Relaxed crystal structures

Cd2SnSiAs4 (I-4), relaxed in HSEsol:
{"group": "I-4", "cell": {"a": 5.962, "c": 11.405}, "sites": [["Cd", "2a", 0, 0, 0], ["Cd", "2c", 0, 0.5, 0.25], ["Sn", "2b", 0, 0, 0.5], ["Si", "2d", 0, 0.5, 0.75], ["As", "8g", 0.2282, 0.269, 0.633]]}
